Relaxed point defects in PdIn3 (Cmcm)

Each is one defect in a periodic cell, named by the atoms that it adds and removes. Nearby atoms may have rearranged, and its site needn't be the most stable one. Unless it was free, the lattice is the bulk crystal's, which may come from another functional.

One interstitial H atom (HIn24Pd8), relaxed in r2SCAN with the lattice free:
33
Lattice="-8.3084 -0.0214 0 4.1542 0.0107 -8.6385 8.2818 -9.7446 -8.6385" pbc="T T T"
Pd 8.19 -7.725 -15.108
Pd 4.11 -7.643 -15.108
In 2.019 -8.374 -13.372
In 6.142 -8.376 -13.316
In 4.102 -6.263 -12.522
In 8.211 -6.269 -12.532
In 4.087 -9.098 -10.774
In 8.241 -9.087 -10.804
Pd 1.996 -6.993 -10.831
In 2.055 -4.197 -10.805
In 6.209 -4.186 -10.773
Pd 6.15 -6.982 -10.747
In -0.052 -6.274 -9.055
In 4.056 -6.28 -9.046
In -2.105 -1.413 -9.049
In 2.091 -1.383 -9.043
In 1.988 -8.387 -8.262
In 0.024 -3.437 -8.265
In 6.174 -8.363 -8.206
In 4.143 -3.506 -8.225
H 4.755 -6.229 -6.47
In 2.02 -5.544 -6.47
In -1.709 -5.399 -6.47
Pd -2.112 -2.718 -6.47
Pd 2.075 -2.747 -6.47
In -4.177 -0.682 -6.47
In -0.043 -0.715 -6.47
In -4.166 -3.528 -4.714
In 0.024 -3.437 -4.674
In -2.105 -1.413 -3.89
In 2.091 -1.383 -3.896
Pd -4.165 -2.138 -2.157
Pd -0.011 -2.127 -2.144
